Relaxed surfaces of Be2HgCdS4 (I-42m)

Miller indices refer to the conventional cell with roughly a = 5.2 Å, c = 11.0 Å. A slab's termination, or an adsorbate's site, needn't be the most stable one. Unless it was free, the lattice is the bulk crystal's, which may come from another functional.

A (102) slab (12 Be, 6 Cd, 6 Hg and 24 S atoms), relaxed in r2SCAN+rVV10:
48
Lattice="5.2142 0 0 0 15.3637 0 0 0 24.3778" pbc="T T F"
S 0.978 5.569 7.087
S 1.047 13.215 7.14
S 1.485 2.29 7.494
S 1.482 9.943 7.495
Hg 0.39 0.127 7.677
Cd 0.27 7.836 7.718
Be 0.237 3.857 7.907
Be 0.252 11.517 7.936
Hg 2.497 5.956 9.063
Cd 2.558 13.619 9.148
S 3.849 3.806 9.182
S 3.845 11.468 9.183
Be 2.57 2.085 9.303
Be 2.55 9.763 9.303
S 3.839 0.383 9.531
S 3.824 8.053 9.547
S 1.207 2.017 10.997
S 1.219 9.67 11.013
Be 5.143 0.29 11.253
Cd 5.177 4.185 11.302
Be 5.145 7.953 11.283
Hg 5.214 11.865 11.328
S 1.279 6.295 11.374
S 1.304 13.998 11.369
S 3.911 0.2 13.009
Hg 2.606 2.332 13.049
S 3.886 7.903 13.004
Be 2.538 6.244 13.095
Cd 2.57 10.013 13.076
Be 2.536 13.908 13.125
S 3.826 4.527 13.365
S 3.814 12.18 13.381
S 1.217 6.144 14.831
S 1.232 13.814 14.846
Be 5.158 4.434 15.075
Be 5.177 12.113 15.074
Cd 5.165 0.578 15.23
S 1.238 2.729 15.194
S 1.242 10.392 15.196
Hg 5.104 8.241 15.315
Be 2.859 2.68 16.441
Be 2.845 10.34 16.47
Cd 2.877 6.362 16.659
Hg 2.997 14.071 16.701
S 4.089 4.254 16.883
S 4.093 11.908 16.884
S 3.654 0.983 17.237
S 3.585 8.629 17.291

A (110) slab (6 Be, 3 Cd, 3 Hg and 12 S atoms), relaxed in r2SCAN+rVV10:
24
Lattice="6.7392 0 0 -2.7049 6.1725 0 0 0 25.4678" pbc="T T F"
S 0.395 3.032 7.448
Hg 2.6 3.33 8.255
Be -0.248 4.461 8.808
S 2.779 0.386 8.888
Cd 0.333 0.972 9.06
S 4.432 4.333 9.323
S 5.334 1.216 10.833
Be 3.426 0.084 10.854
S 0.58 4.099 10.852
Be -1.435 3.343 11.022
Hg 0.017 0.3 12.734
S 2.536 0.719 12.734
Cd 1.981 3.146 12.734
S 4.338 3.955 12.734
Be -1.435 3.343 14.446
Be 3.426 0.084 14.614
S 5.334 1.216 14.634
S 0.58 4.099 14.616
S 4.432 4.333 16.145
Cd 0.333 0.972 16.408
S 2.779 0.386 16.58
Be -0.248 4.461 16.66
Hg 2.6 3.33 17.213
S 0.395 3.032 18.019

A (101) slab (12 Be, 6 Cd, 6 Hg and 24 S atoms), relaxed in r2SCAN+rVV10 with the first 20 atoms held:
48
Lattice="6.7392 0 0 -2.7049 9.6164 0 0 0 28.5795" pbc="T T F"
S 1.434 3.629 11.923
S 3.451 8.437 11.923
Hg 4.722 0.846 12.396
Hg 0 5.654 12.396
S 2.272 0.45 12.87
S 4.289 5.258 12.87
Be 1.352 2.26 13.58
Be 3.37 7.068 13.58
S 6.156 1.669 14.307
S 1.434 6.477 14.307
Cd 4.722 3.673 14.763
Cd 0 8.482 14.763
S 2.287 3.292 15.219
S 4.304 8.1 15.219
Be 6.075 0.279 15.946
Be 1.352 5.087 15.946
S -0.583 4.475 16.656
S 1.434 9.283 16.656
Hg 2.705 1.692 17.13
Hg 4.722 6.501 17.13
S -1.313 7.226 6.945
Hg 3.901 8.83 7.617
S -0.458 4.297 7.948
S 1.655 9.533 8.109
Hg 1.718 4.964 8.304
Be -1.29 6.168 8.637
Be 3.43 1.158 9.384
S 1.448 0.71 9.545
S 3.519 5.668 9.605
Cd 0.064 2.747 9.922
Cd 1.988 7.82 9.957
S -0.397 7.215 10.445
S 4.355 2.557 10.538
Be -1.342 9.025 11.197
Be 3.345 4.271 11.28
S 0.195 1.16 17.685
S 2.293 6.027 17.658
Be -0.557 3.133 18.241
Be 1.399 7.857 18.309
S 4.232 2.616 18.923
Be 5.318 0.893 18.964
S -0.508 7.242 19.071
Cd 2.657 4.545 19.798
S 0.329 3.754 20.033
S 2.077 8.93 20.018
Be -0.752 5.44 20.148
Cd 4.135 7.781 20.376
S 4.36 5.531 21.345
